Relaxed structures: amorphous SiO2/HfO2 with an oxide layer of 50% Al and 50% Sm

Each slab has the added oxide between SiO2 below and HfO2 above. Learned potentials melted, quenched and relaxed it. DFT then relaxed only its middle, for up to 12 steps.

A slab (Al4Hf24O108Si24Sm4), relaxed in r2SCAN:
164
Lattice="10.5 0 0 0 10.5 0 0 0 29" pbc="T T F"
O 0.8 4.905 5.277
O 2.121 7.28 5.261
O 0.813 2.128 5.622
O 10.127 7.461 5.632
O 3.674 9.359 5.566
O 4.831 1.484 5.67
O 3.021 3.514 5.738
Si 0.868 6.426 5.845
O 6.137 9.443 5.901
Si 1.425 3.586 6.025
O 0.05 10.174 6.035
Si 4.831 10.38 6.145
Si 3.241 7.932 6.233
Si 4.372 2.923 6.426
O 5.405 4.219 6.411
O 4.287 6.705 6.417
Si 9.913 8.779 6.585
O 6.742 6.724 6.654
Si 0.687 0.964 6.772
O 8.355 8.876 6.815
Si 6.857 8.357 6.897
Si 5.452 5.758 7.024
O 2.126 0.716 7.515
O 1.055 6.288 7.463
O 1.073 3.748 7.601
O 4.603 10.493 7.737
O 2.691 8.242 7.75
O 10.264 1.556 7.996
O 4.023 2.496 7.969
O 0.096 8.623 8.048
Si 3.498 0.993 8.367
Si 1.317 7.613 8.353
O 6.269 8.581 8.383
O 5.309 5.519 8.631
Si 0.381 2.865 8.755
O 9.855 3.846 9.511
Si 6.957 8.972 9.761
O 8.085 10.197 9.766
O 3.398 0.765 9.943
O 1.402 2.347 9.87
O 1.433 7.569 9.959
Si 5.095 5.237 10.241
O 1.033 10.234 10.328
O 7.613 7.646 10.358
Si 1.941 1.026 10.62
O 3.651 4.534 10.727
O 7.1 1.97 10.793
O 6.024 9.813 10.85
O 6.324 4.387 10.909
O 9.457 6.048 10.916
Si 7.291 0.394 11.019
Si 9.95 4.551 10.964
Si 0.943 8.756 11.003
O 5.065 6.644 11.065
O 9.901 8.543 11.371
O 1.003 4.645 11.479
Si 8.781 7.395 11.46
Si 7.259 3.321 11.697
O 8.836 3.737 11.846
Si 2.556 4.765 11.941
O 2.063 1.409 12.148
O 1.845 8.723 12.3
O 7.8 0.157 12.544
O 3.004 6.231 12.633
Si 4.595 6.761 12.62
O 8.167 7.383 12.928
O 4.549 8.347 13.052
O 6.844 2.898 13.235
O 2.639 3.923 13.32
Al 2.957 8.998 13.537
O 5.504 6.051 13.732
Al 7.389 1.306 13.805
Sm 6.743 8.626 13.928
Hf 2.335 1.984 13.967
O 2.865 0.053 14.32
O 5.965 0.398 14.388
O 0.633 2.296 14.863
O 4.147 2.399 14.863
O 8.636 1.046 15.004
Sm 2.366 5.965 15.116
O 2.667 8.185 15.103
O 8.873 3.52 15.388
Si 5.038 1.202 15.477
Sm 5.968 4.335 15.46
Si 9.71 2.145 15.587
Al 2.547 9.716 16.041
O 0.44 5.554 16.131
O 7.777 5.806 16.104
O 7.461 8.822 16.074
O 4.139 5.368 16.156
Al 9.311 4.923 16.276
O 0.966 10.369 16.311
O 4.216 0.123 16.388
O 6.114 1.972 16.416
Sm 7.738 0.465 17.246
O 9.784 1.765 17.189
Hf 7.662 7.347 17.316
O 5.766 4.322 17.865
O 2.413 6.835 17.861
O 5.751 7.089 17.907
O 9.6 7.101 17.93
O 2.666 9.444 17.933
O 9.565 4.42 17.964
O 2.392 4.327 18.067
Hf 0.669 0.429 18.16
O 2.456 1.51 18.196
Hf 4.157 5.612 18.212
Hf 0.758 5.67 18.302
O 9.338 9.882 18.422
Hf 4.159 0.372 18.463
O 6.024 9.955 18.468
O 7.656 2.04 19.077
Hf 2.394 3.022 19.544
Hf 9.333 3.171 19.491
Hf 6.082 3.297 19.514
O 7.681 7.924 19.521
Hf 2.444 8.188 19.525
O 0.471 1.973 19.611
O 4.496 1.97 19.572
Hf 5.71 8.294 19.575
Hf 9.681 8.307 19.575
O 0.776 7.066 19.849
O 4.111 7.07 19.81
O 0.698 4.447 20.022
O 4.184 4.45 20
O 0.847 9.652 19.958
O 7.715 4.433 20.112
O 4.067 9.64 20.084
O 2.446 3.295 21.675
O 5.943 3.297 21.677
O 9.445 3.291 21.679
O 2.446 8.543 21.691
O 5.944 8.544 21.691
O 9.444 8.54 21.689
O 2.446 0.569 21.878
O 5.948 0.569 21.88
O 9.446 0.564 21.883
O 2.445 5.821 21.876
O 5.951 5.821 21.881
O 9.448 5.819 21.876
Hf 0.696 4.707 22.161
Hf 4.197 4.709 22.161
Hf 7.698 4.707 22.164
Hf 0.697 9.955 22.174
Hf 4.196 9.956 22.174
Hf 7.695 9.954 22.176
Hf 2.447 2.046 23.26
Hf 5.947 2.045 23.261
Hf 9.447 2.04 23.263
Hf 2.447 7.288 23.27
Hf 5.948 7.29 23.272
Hf 9.448 7.287 23.27
O 0.699 3.335 23.631
O 4.193 3.337 23.632
O 7.692 3.334 23.634
O 0.697 8.582 23.646
O 4.195 8.582 23.646
O 7.692 8.581 23.648
O 0.697 0.897 23.693
O 4.197 0.898 23.691
O 7.697 0.896 23.696
O 0.696 6.141 23.692
O 4.196 6.142 23.69
O 7.702 6.141 23.694

A slab (Al4Hf24O108Si24Sm4), relaxed in r2SCAN:
164
Lattice="10.5 0 0 0 10.5 0 0 0 29" pbc="T T F"
O 8.537 1.519 5.301
O 7.627 9.33 5.338
O 7.318 6.586 5.403
O 9.685 7.836 5.534
O 0.241 3.421 5.644
O 8.149 4.062 5.576
O 1.026 5.926 5.808
O 5.529 4.662 5.948
Si 7.677 0.293 6.032
Si 9.214 2.897 5.961
Si 8.112 7.9 5.968
Si 7.079 5.138 6.138
O 2.837 4.144 6.196
Si 1.261 4.443 6.445
Si 0.442 7.311 6.386
O 6.146 0.677 6.466
O 1.574 8.473 6.652
Si 4.309 4.074 6.874
O 4.557 2.524 7.186
O 8.451 0.153 7.45
O 9.367 2.627 7.558
O 7.882 7.853 7.589
O 7.405 5.312 7.73
Si 5.653 1.527 7.785
O 10.353 6.924 7.837
O 3.285 7.091 7.95
Si 2.449 8.462 8.036
O 0.984 4.418 8.065
Si 8.473 1.536 8.318
O 4.376 4.827 8.309
O 7.002 2.208 8.388
O 3.362 9.729 8.384
Si 7.291 6.694 8.578
O 5.745 7.101 8.726
Si 4.351 6.326 8.884
O 5.274 0.626 9.051
O 1.477 8.37 9.294
Si 0.285 7.304 9.399
Si 0.702 4.401 9.654
Si 3.954 10.477 9.692
O 9.001 1.019 9.766
O 2.969 1.194 10.069
O 0.782 5.948 10.106
O 7.877 6.733 10.06
O 9.787 3.882 10.321
O 1.81 3.503 10.365
O 3.895 6.116 10.415
O 9.899 8.095 10.51
O 4.384 3.435 10.69
Si 3 2.564 10.899
O 4.313 9.555 10.955
Si 4.67 4.942 11.235
O 6.247 5.215 11.185
Si 8.759 0.856 11.335
Si 7.059 6.599 11.485
O 7.252 1.27 11.78
O 5.899 7.683 11.85
Si 9.556 3.543 11.902
Si 10.349 8.821 11.874
O 1.254 9.591 11.998
O 9.81 1.899 12.087
O 9.133 9.951 12.091
Si 4.857 8.868 12.341
O 7.999 3.653 12.357
O 2.89 2.322 12.474
O 8.148 6.563 12.649
O 4.159 5.003 12.758
Si 7.076 2.426 12.929
O 10.474 4.418 12.902
O 3.522 8.169 13.107
O 0.106 7.852 13.213
Al 3.906 3.334 13.445
O 5.592 9.804 13.392
O 5.624 2.878 13.475
Al 1.838 8.744 13.458
Hf 9.367 6.156 14.177
O 7.706 1.86 14.333
Al 1.121 3.938 14.327
Sm 10 0.79 14.383
O 2.85 3.981 14.636
Sm 4.157 6.332 14.656
O 1.511 10.05 14.696
O 0.392 2.531 14.882
O 0.665 5.527 14.992
O 8.093 4.917 15.121
O 5.998 7.5 15.306
O 2.095 7.821 15.384
Sm 6.582 9.831 15.399
O 8.863 7.397 15.713
O 5.312 1.243 15.835
Hf 6.5 2.838 15.798
O 5.556 4.648 15.822
O 8.748 0.159 16.142
Si 1.888 9.327 16.106
Al 1.549 6.315 16.242
Hf 7.078 6.206 16.297
O 3.139 5.789 16.593
O 3.141 9.892 16.913
O 0.66 9.259 17.186
O 7.637 2.463 17.372
O 0.51 6.421 17.586
O 5.827 9.876 17.597
Hf 4.397 0.851 17.725
O 0.024 2.385 17.714
O 5.115 2.841 17.769
O 5.61 6.118 17.815
Hf 9.591 7.926 17.82
Hf 4.235 4.668 17.87
Hf 9.118 1.045 17.977
O 8.039 6.707 18.08
O 8.522 9.457 18.514
O 2.689 1.318 18.755
O 2.493 4.386 18.829
Hf 1.151 2.67 19.272
Hf 6.67 2.79 19.336
O 2.666 7.55 19.318
Sm 1.81 9.617 19.313
Hf 1.372 6.1 19.435
Hf 6.71 9.768 19.393
O 7.804 1.135 19.548
O 7.76 4.354 19.481
Hf 6.7 6.058 19.483
O 5.25 0.824 19.684
O 10.454 7.799 19.709
O 0.093 0.881 19.781
O 5.2 4.51 19.798
O 0.184 4.393 19.936
O 5.905 7.962 19.869
O 1.234 2.655 21.508
O 6.482 2.659 21.487
O 1.233 6.159 21.511
O 6.48 6.163 21.49
O 1.234 9.661 21.509
O 6.479 9.67 21.486
O 3.953 2.662 21.691
O 9.207 2.656 21.695
O 3.95 6.163 21.687
O 9.207 6.16 21.698
O 3.95 9.663 21.689
O 9.206 9.659 21.693
Hf 5.069 0.913 21.97
Hf 10.325 0.908 21.99
Hf 5.068 4.413 21.971
Hf 10.322 4.408 21.992
Hf 5.067 7.914 21.968
Hf 10.323 7.911 21.992
Hf 2.489 2.659 23.09
Hf 7.73 2.657 23.076
Hf 2.489 6.16 23.09
Hf 7.73 6.161 23.077
Hf 2.489 9.66 23.091
Hf 7.73 9.661 23.074
O 6.437 0.917 23.446
O 6.436 4.415 23.444
O 6.437 7.92 23.44
O 1.194 0.912 23.467
O 3.638 0.909 23.507
O 8.88 0.907 23.509
O 1.192 4.41 23.467
O 3.636 4.412 23.505
O 8.876 4.407 23.508
O 1.193 7.912 23.467
O 3.637 7.91 23.506
O 8.877 7.911 23.51

A slab (Al4Hf24O108Si24Sm4), relaxed in r2SCAN:
164
Lattice="10.5 0 0 0 10.5 0 0 0 29" pbc="T T F"
O 0.289 7.352 5.379
O 8.168 8.371 5.378
O 7.539 0.433 5.538
O 5.524 9.154 5.509
O 8.546 5.795 5.587
O 2.95 8.216 5.584
O 7.878 3.098 5.913
Si 9.219 7.242 5.912
Si 7.068 9.426 5.979
O 3.415 0.221 6.24
Si 4.06 9.236 6.239
O 9.895 1.526 6.306
O 10.325 4.081 6.284
Si 1.636 7.568 6.306
Si 8.265 1.59 6.415
O 1.94 2.366 6.433
Si 8.732 4.411 6.406
Si 0.412 2.685 6.849
O 2.099 6.208 7.078
Si 2.875 1.327 7.284
O 9.375 7.399 7.529
O 1.203 8.597 7.495
O 7.112 9.356 7.611
O 4.313 8.902 7.79
O 4.19 2.051 7.929
O 8.316 4.594 7.95
O 7.849 1.303 7.993
O 9.588 9.929 8.243
Si 10.303 8.498 8.293
O 1.874 0.763 8.473
O 0.317 2.795 8.478
O 5.764 4.244 8.479
O 3.12 4.274 8.504
Si 2.657 5.803 8.553
Si 8.041 10.284 8.579
Si 4.426 3.384 8.832
O 3.954 6.67 9.009
Si 7.225 4.517 9.098
Si 4.306 8.223 9.256
Si 1.058 1.825 9.505
O 1.579 5.917 9.73
O 7.217 5.987 9.723
O 10.336 7.746 9.746
O 5.734 8.169 10.02
O 7.768 3.386 10.139
O 3.297 9.016 10.223
O 7.756 10.228 10.191
O 4.596 3.084 10.402
O 10.153 1.88 10.459
O 9.908 4.816 10.457
Si 0.215 6.305 10.508
O 2.099 2.413 10.575
Si 9.254 3.365 10.813
Si 6.651 7.051 10.753
O 7.909 7.878 11.348
O 4.027 0.792 11.447
Si 3.54 2.33 11.364
Si 7.938 9.47 11.643
Si 3.121 9.913 11.575
O 1.605 10.365 11.732
O 5.965 6.243 11.953
O 0.249 6.66 12.048
O 9.082 2.999 12.367
O 9.207 9.846 12.521
Sm 0.005 1.057 12.577
O 3.405 3.059 12.772
O 3.75 9.179 12.87
O 6.804 9.612 12.877
O 3.701 6.093 13.159
Si 5.266 6.281 13.437
Al 3.006 4.568 13.604
O 1.238 4.729 13.605
Al 10.416 6.165 13.662
Al 5.208 9.389 13.711
Sm 7.544 3.595 14.116
O 9.001 7.364 14.105
O 5.902 7.713 14.071
Al 7.572 8.367 14.203
O 0.721 2.233 14.329
O 5.84 5.031 14.268
O 9.545 4.695 14.454
O 7.198 1.534 14.745
Si 0.395 3.792 14.662
O 0.883 6.981 14.981
O 5.22 10.334 15.158
O 3.167 4.144 15.269
Hf 10.094 8.433 15.571
Si 6.019 1.143 15.753
Sm 2.676 2.061 15.814
O 4.232 6.815 15.787
O 8.076 9.109 15.781
O 1.234 9.5 15.878
O 4.909 2.295 15.964
Hf 2.572 7.497 16.132
O 0.701 3.702 16.255
O 7.358 3.983 16.276
Sm 4.96 4.675 16.543
O 6.616 0.895 17.33
O 10.183 8.029 17.45
O 2.266 6.091 17.557
O 2.321 0.781 17.655
O 6.512 6.141 17.675
O 9.719 0.204 17.839
Hf 7.725 9.684 17.834
O 2.818 8.543 17.887
O 2.933 3.39 17.988
Hf 1.092 4.481 18.023
Hf 7.783 4.581 18.046
O 9.718 5.387 17.97
Hf 1.066 9.705 18.079
O 5.99 8.91 18.325
O 5.887 3.638 18.6
O 8.283 2.887 19.042
Hf 6.287 1.865 19.215
O 0.701 2.933 19.23
O 8.245 8.294 19.211
Hf 2.63 1.88 19.258
Hf 9.77 7.007 19.282
Hf 2.609 7.124 19.328
Hf 6.325 7.227 19.276
Hf 9.69 1.563 19.354
O 0.913 8.317 19.613
O 7.871 0.471 19.737
O 4.47 1.077 19.708
O 4.455 6.381 19.724
O 1.034 0.488 19.815
O 1.082 5.744 19.797
O 7.974 5.856 19.847
O 6.227 1.805 21.45
O 9.73 1.802 21.45
O 2.723 7.056 21.446
O 6.23 7.053 21.448
O 9.732 7.053 21.448
O 2.731 1.808 21.451
O 2.728 4.529 21.641
O 6.23 4.528 21.641
O 9.73 4.525 21.637
O 2.73 9.781 21.642
O 6.229 9.778 21.64
O 9.73 9.777 21.639
Hf 0.981 0.398 21.933
Hf 4.48 0.398 21.934
Hf 7.98 0.395 21.932
Hf 0.978 5.647 21.93
Hf 4.479 5.645 21.929
Hf 7.981 5.644 21.93
Hf 2.729 3.062 23.034
Hf 6.229 3.06 23.033
Hf 9.73 3.061 23.032
Hf 2.728 8.31 23.03
Hf 6.229 8.31 23.029
Hf 9.73 8.309 23.03
O 0.98 1.77 23.405
O 4.48 1.771 23.406
O 7.979 1.769 23.401
O 0.979 7.019 23.403
O 4.475 7.02 23.397
O 7.981 7.019 23.4
O 0.977 4.212 23.459
O 4.479 4.212 23.459
O 7.981 4.211 23.46
O 0.978 9.461 23.459
O 4.48 9.46 23.459
O 7.979 9.46 23.459

A slab (Al4Hf24O108Si24Sm4), relaxed in r2SCAN:
164
Lattice="10.5 0 0 0 10.5 0 0 0 29" pbc="T T F"
O 8.62 4.161 5.293
O 5.714 4.137 5.486
O 0.747 5.16 5.451
O 2.702 7.331 5.579
O 5.277 7.773 5.765
O 3.892 2.138 5.913
O 7.341 6.293 5.902
Si 7.195 4.681 5.964
Si 10.064 4.243 6.113
O 3.81 9.864 6.09
O 3.202 4.806 6.202
Si 2.022 5.938 6.168
Si 4.367 3.67 6.336
Si 3.845 8.242 6.333
O 0.061 2.708 6.462
Si 6.628 7.547 6.619
O 7.486 8.92 6.551
O 9.301 0.423 6.732
Si 3.911 0.792 6.871
Si 8.727 9.537 7.383
O 7.202 4.192 7.502
O 9.757 8.275 7.465
Si 9.943 1.676 7.586
O 9.688 4.899 7.564
O 1.394 6.51 7.551
O 2.667 0.768 7.882
O 5.21 1.019 7.867
O 4.679 3.568 7.925
O 3.847 7.892 7.937
O 6.277 7.185 8.186
Si 0.535 7.675 8.271
Si 8.517 4.153 8.421
O 8.979 2.593 8.538
O 1.433 8.998 8.515
O 0.371 0.977 8.718
O 8.257 10.079 8.833
Si 1.675 0.043 8.919
Si 5.148 2.332 8.854
Si 4.896 7.31 9.044
O 10.487 7.025 9.642
O 8.345 4.859 9.817
O 4.369 6.01 9.837
O 3.944 2.173 9.926
O 6.377 2.768 9.856
O 5.094 8.533 10.076
O 1.336 2.448 10.428
Si 8.492 10.249 10.436
O 1.924 10.396 10.553
O 9.107 1.136 10.899
Si 2.803 2.685 10.922
O 9.317 8.957 10.999
Si 9.952 7.471 11.101
O 7.002 10.148 11.052
O 2.887 4.267 11.282
Si 4.083 5.358 11.284
Al 10.369 2.226 11.365
Si 6.369 3.209 11.448
Si 8.835 4.79 11.366
Si 5.809 9.167 11.378
O 10.114 3.916 11.705
O 8.919 6.368 11.728
O 5.298 4.412 11.798
Si 1.848 0.424 12.104
O 7.658 3.933 12.074
O 0.697 7.463 12.09
O 3.046 1.606 12.222
O 4.656 10.01 12.218
O 5.995 1.989 12.383
O 3.868 6.351 12.532
O 6.036 7.995 12.46
O 0.599 1.274 12.716
O 2.071 9.674 13.142
Hf 4.277 8.326 13.44
Al 1.159 8.136 13.535
Hf 4.837 1.137 13.691
Sm 4.375 4.915 14.371
O 2.583 7.558 14.383
O 3.848 2.681 14.484
O 4.329 9.925 14.82
O 0.103 8.41 14.946
O 6.426 1.167 15.035
O 5.183 7.323 14.966
O 7.911 7.958 15.075
Sm 1.508 2.532 15.345
O 8.786 3.467 15.485
O 2.563 4.836 15.56
O 6.661 5.514 15.694
Si 6.614 7.193 15.663
Si 9.392 7.738 15.808
O 9.529 6.148 15.942
Sm 2.391 9.162 15.918
O 10.062 1.003 16.01
Hf 8.111 1.722 15.975
Al 8.342 4.938 16.203
O 2.47 0.91 16.504
Sm 5.623 0.395 17.137
O 7.835 10.48 17.247
O 1.106 3.567 17.332
O 6.589 7.509 17.274
O 9.34 8.382 17.326
O 6.824 2.358 17.488
Hf 2.517 5.085 17.514
O 3.955 9.373 17.618
O 4.326 4.092 17.706
O 1.047 9.406 17.746
Hf 9.809 0.07 17.807
O 7.746 4.841 17.886
O 4.014 6.602 17.913
Hf 5.791 5.522 18.065
O 1.388 6.522 18.286
O 9.246 2.01 18.419
Hf 2.617 0.321 18.45
O 4.186 1.512 18.792
O 0.939 1.118 19.046
Hf 7.772 3.211 19.078
Hf 0.38 7.909 19.146
Hf 7.746 8.105 19.072
Hf 0.511 3.035 19.151
Hf 4.405 8.146 19.198
Al 4.197 3.181 19.338
O 9.223 6.916 19.483
O 5.985 9.402 19.52
O 2.502 3.95 19.561
O 5.847 4.005 19.639
O 6.055 6.794 19.572
O 9.343 9.527 19.614
O 9.475 4.156 19.723
O 2.579 9.183 19.737
O 0.686 2.937 21.292
O 4.184 2.942 21.29
O 7.693 2.937 21.292
O 0.689 8.186 21.3
O 4.188 8.191 21.297
O 7.697 8.185 21.3
O 0.685 0.214 21.495
O 4.186 0.216 21.489
O 7.689 0.212 21.494
O 0.687 5.465 21.493
O 4.189 5.469 21.485
O 7.69 5.465 21.489
Hf 2.438 4.354 21.773
Hf 5.938 4.355 21.773
Hf 9.439 4.352 21.777
Hf 2.435 9.602 21.782
Hf 5.937 9.603 21.781
Hf 9.438 9.6 21.786
Hf 0.686 1.692 22.88
Hf 4.185 1.692 22.874
Hf 7.687 1.689 22.878
Hf 0.689 6.937 22.884
Hf 4.19 6.938 22.879
Hf 7.691 6.936 22.883
O 2.435 2.987 23.248
O 5.935 2.986 23.244
O 2.437 0.546 23.304
O 5.935 0.545 23.302
O 9.435 0.544 23.308
O 9.436 2.985 23.253
O 2.442 5.792 23.301
O 5.939 5.792 23.3
O 9.438 5.79 23.305
O 2.437 8.234 23.256
O 5.94 8.234 23.253
O 9.442 8.232 23.262

A slab (Al4Hf24O108Si24Sm4), relaxed in r2SCAN:
164
Lattice="10.5 0 0 0 10.5 0 0 0 29" pbc="T T F"
O 6.755 5.609 5.441
O 3.919 6.022 5.431
O 9.316 6.219 5.448
O 10.026 8.776 5.447
O 8.464 3.611 5.615
O 1.366 6.71 5.614
O 8.96 0.891 5.83
Si 8.218 5.173 6.014
Si 10.4 7.28 6.015
O 2.693 2.35 6.128
Si 5.292 5.45 6.114
O 5.055 3.831 6.182
O 0.951 0.298 6.295
Si 9.948 10.167 6.298
Si 8.991 2.382 6.534
Si 2.692 6.386 6.465
O 4.995 1.237 6.822
Si 4.161 2.634 6.8
O 0.071 2.704 6.807
Si 1.38 1.749 6.893
O 3.12 7.67 7.359
O 5.299 9.043 7.433
O 5.401 6.365 7.481
O 2.547 5.173 7.558
O 8.339 5.241 7.633
O 10.437 7.407 7.646
O 9.418 9.768 7.796
Si 5.199 0.071 7.948
O 8.08 2.36 7.888
Si 4.609 7.704 8.016
O 3.86 3.095 8.322
O 1.715 1.569 8.457
Si 9.597 8.398 8.646
O 6.625 0.3 8.656
O 3.906 0.121 8.927
Si 3.162 4.442 8.886
O 8.208 7.57 8.915
Si 8.342 5.941 9.074
Si 7.616 1.498 9.204
Si 2.647 0.891 9.583
O 4.924 7.599 9.593
O 4.286 5.16 9.761
O 6.92 5.605 9.836
O 1.927 4.079 9.876
O 9.581 5.427 9.967
O 8.675 0.66 10.141
O 10.267 8.539 10.066
Si 5.458 6.165 10.238
O 1.808 10.237 10.348
O 7.149 2.607 10.361
O 3.09 1.969 10.707
Si 2.142 3.243 11.258
Si 8.167 0.183 11.616
Si 9.813 5.385 11.605
O 6.659 10.188 11.589
Si 10.072 8.325 11.656
O 3.738 9.105 11.695
O 5.399 6.435 11.816
Si 2.15 9.595 11.787
Si 7.516 3.115 11.883
O 0.949 2.421 12.039
O 8.669 4.253 12.075
O 0.812 5.163 12.093
O 9.371 6.926 12.066
O 1.112 8.409 12.154
O 9.198 9.594 12.204
O 3.107 3.961 12.338
Al 4.376 7.598 12.531
Al 5.185 9.999 12.458
O 8.245 1.645 12.596
O 6.219 3.494 12.741
O 2.027 0.164 12.958
O 4.803 0.901 13.317
Si 1.281 1.535 13.395
O 3.1 7.028 13.5
Hf 4.282 2.797 13.706
O 5.211 8.695 13.673
Hf 2.148 5.233 13.911
O 10.38 1.081 14.07
O 2.358 2.304 14.319
Si 8.818 1.393 14.351
O 4.019 4.605 14.557
O 0.484 4.655 14.705
O 7.794 0.292 14.833
Sm 6.292 4.836 14.826
O 5.594 2.553 15.296
O 8.783 2.712 15.264
Hf 3.97 7.638 15.38
Sm 5.566 0.253 15.452
O 5.716 6.79 15.613
Al 9.772 4.169 15.79
O 2.427 6.375 15.807
O 3.484 9.615 15.76
O 8.241 5.025 16.006
O 0.226 3.937 17.324
Sm 7.187 2.81 17.409
O 3.447 1.28 17.473
O 5.731 4.604 17.483
O 3.796 7.842 17.46
Hf 2.498 9.876 17.52
O 6.068 0.728 17.603
O 0.945 0.868 17.609
Sm 7.289 6.36 17.617
O 1.2 8.212 17.666
O 2.948 4.48 17.784
O 6.519 8.541 17.776
Hf 2.361 6.428 17.875
Hf 2.062 2.7 18.007
O 8.401 1.163 18.385
O 9.347 6.513 18.441
Al 7.344 10.082 18.406
O 8.25 4.173 18.794
O 8.963 9.405 18.887
Hf 10.023 4.652 19.12
O 3.69 9.778 19.129
Hf 10.155 0.807 19.17
Hf 4.741 1.117 19.189
Hf 4.651 4.511 19.16
Hf 5.013 8.09 19.169
Hf 10.37 8.051 19.183
O 3.72 6.357 19.378
O 3.428 2.743 19.517
O 0.653 2.732 19.574
O 5.986 2.762 19.551
O 1.028 6.234 19.587
O 6.19 6.37 19.638
O 0.935 9.801 19.72
O 6.183 9.936 19.771
O 4.961 1.046 21.31
O 10.211 1.051 21.308
O 4.965 4.547 21.311
O 10.215 4.552 21.309
O 10.218 8.044 21.311
O 4.967 8.052 21.313
O 2.236 1.046 21.504
O 7.486 1.047 21.507
O 2.24 4.547 21.506
O 7.49 4.548 21.505
O 2.245 8.046 21.504
O 7.492 8.045 21.506
Hf 1.122 2.797 21.791
Hf 6.372 2.797 21.794
Hf 1.124 6.297 21.795
Hf 6.376 6.296 21.795
Hf 1.125 9.794 21.791
Hf 6.373 9.795 21.795
Hf 3.707 1.045 22.893
Hf 8.957 1.047 22.892
Hf 3.707 4.544 22.894
Hf 8.959 4.547 22.894
Hf 3.711 8.045 22.896
Hf 8.961 8.045 22.895
O 2.558 2.794 23.32
O 4.999 2.796 23.263
O 7.809 2.798 23.321
O 10.249 2.799 23.26
O 2.561 6.296 23.324
O 5.002 6.294 23.264
O 7.812 6.296 23.323
O 10.253 6.296 23.266
O 2.56 9.794 23.32
O 5.002 9.797 23.268
O 7.811 9.795 23.321
O 10.251 9.799 23.259

A slab (Al4Hf24O108Si24Sm4), relaxed in r2SCAN:
164
Lattice="10.5 0 0 0 10.5 0 0 0 29" pbc="T T F"
O 10.09 9.16 5.337
O 9.346 1.275 5.421
O 10.116 6.56 5.406
O 9.196 4.045 5.552
O 2.081 8.043 5.646
Si 0.441 7.893 5.918
O 7.469 5.895 6.087
Si 9.2 10.285 6.112
Si 9.087 5.543 6.197
O 4.703 9.292 6.236
O 7.614 9.796 6.209
Si 9.341 2.633 6.341
O 5.853 1.203 6.403
O 4.55 5.86 6.393
Si 3.198 8.731 6.718
Si 6.062 10.117 6.748
O 5.995 3.833 6.864
Si 6.083 5.442 6.86
O 0.166 2.857 7.244
Si 6.465 2.39 7.346
O 8.076 2.392 7.321
O 2.293 9.936 7.312
O 10.027 10.475 7.518
Si 3.392 6.002 7.594
O 0.282 7.858 7.559
O 1.754 5.787 7.661
O 9.614 5.577 7.774
O 3.493 7.612 7.871
Si 1.002 10.329 8.212
O 6.267 6.156 8.303
Si 0.398 6.431 8.37
O 6.15 9.936 8.364
O 3.85 4.76 8.564
O 1.461 1.271 8.793
Si 0.568 2.601 8.786
O 6.029 2.026 8.864
O 1.428 3.837 9.314
Si 6.296 0.582 9.506
O 1.201 9.329 9.463
Si 2.986 4.005 9.728
O 7.828 0.651 9.844
O 9.857 2.191 9.776
Si 6.783 6.534 9.847
O 7.747 7.904 9.842
O 0.397 6.664 9.952
O 3.58 2.582 10.2
O 3.393 8.198 10.513
Si 9.13 1.05 10.677
O 7.552 5.388 10.718
Si 2.191 9.251 10.717
O 5.475 6.848 10.754
O 9.598 9.942 10.77
O 5.509 0.225 10.856
O 2.918 4.972 11.014
Si 8.477 8.778 11.018
O 2.839 0.138 11.117
Si 2.95 1.715 11.436
Si 0.323 7.266 11.453
Si 4.397 7.627 11.645
O 1.289 8.483 11.846
O 1.495 2.199 11.929
O 9.338 7.664 11.894
O 8.872 1.591 12.127
O 7.407 9.303 12.116
Si 5.947 10.082 12.299
Si 7.489 5.087 12.381
Si 2.482 5.533 12.423
O 0.839 6.013 12.396
O 4.959 8.817 12.569
O 6.457 3.919 12.742
O 3.548 6.691 12.711
O 3.756 1.956 12.841
O 9.005 4.413 12.843
O 7.308 6.425 13.224
O 6.078 0.595 13.482
Al 8.96 2.639 13.456
O 2.14 4.515 13.621
Al 0.089 4.718 13.662
Hf 1.966 2.119 13.953
O 0.109 2.968 14.101
Sm 5.571 2.569 14.254
Sm 8.069 8.181 14.351
O 1.632 0.309 14.61
O 9.09 10.246 14.701
O 7.901 2.314 14.768
O 0.079 5.439 15.245
O 3.178 2.879 15.444
O 6.662 9.465 15.585
O 10.146 8.043 15.653
Hf 0.279 9.977 15.74
Sm 2.245 5.065 15.91
Hf 7.761 0.689 15.999
O 3.427 6.864 16.119
O 6.042 1.805 16.482
O 7.718 7.127 16.487
O 10.051 1.151 16.631
Hf 9.641 6.477 16.823
Al 6.708 8.502 17.076
O 8.871 4.409 17.544
O 1.503 9.259 17.457
O 8.046 9.646 17.614
Sm 3.576 2.357 17.661
O 1.412 3.569 17.7
O 1.258 6.286 17.689
Hf 2.978 7.746 17.735
O 5.196 3.934 17.753
O 5.002 8.691 17.796
Hf 9.969 2.673 17.969
O 8.066 1.767 18.232
Al 6.443 2.573 18.163
O 9.459 6.678 18.806
O 2.953 0.707 18.907
O 5.403 1.369 18.922
O 3.356 6.2 19.034
O 6.585 6.282 19.189
O 10.391 1.135 19.277
Hf 1.56 4.933 19.262
Hf 5.045 5.11 19.344
Hf 4.821 10.072 19.349
Hf 1.327 10.159 19.316
Hf 8.296 5.252 19.352
Hf 8.537 10.404 19.357
O 6.729 3.681 19.742
O 3.158 3.758 19.753
O 10.202 3.931 19.76
O 3.059 8.868 19.779
O 10.069 9.142 19.81
O 6.714 9.418 19.855
O 1.397 4.962 21.44
O 4.912 4.959 21.442
O 8.401 4.965 21.443
O 1.402 10.215 21.442
O 4.913 10.21 21.447
O 8.413 10.214 21.444
O 1.402 2.439 21.633
O 4.905 2.433 21.631
O 8.403 2.438 21.635
O 1.407 7.689 21.629
O 4.91 7.686 21.634
O 8.409 7.687 21.64
Hf 3.154 3.552 21.921
Hf 6.654 3.556 21.925
Hf 10.151 3.557 21.924
Hf 3.158 8.805 21.926
Hf 6.661 8.805 21.929
Hf 10.158 8.809 21.927
Hf 1.403 0.972 23.025
Hf 4.906 0.971 23.026
Hf 8.405 0.971 23.026
Hf 1.404 6.222 23.02
Hf 4.907 6.219 23.023
Hf 8.407 6.219 23.027
O 3.155 4.929 23.385
O 6.656 4.93 23.399
O 10.152 4.931 23.395
O 3.155 10.18 23.393
O 6.662 10.181 23.398
O 10.158 10.181 23.4
O 3.154 2.121 23.451
O 6.651 2.122 23.455
O 10.153 2.123 23.453
O 3.155 7.369 23.451
O 6.655 7.371 23.456
O 10.161 7.372 23.453
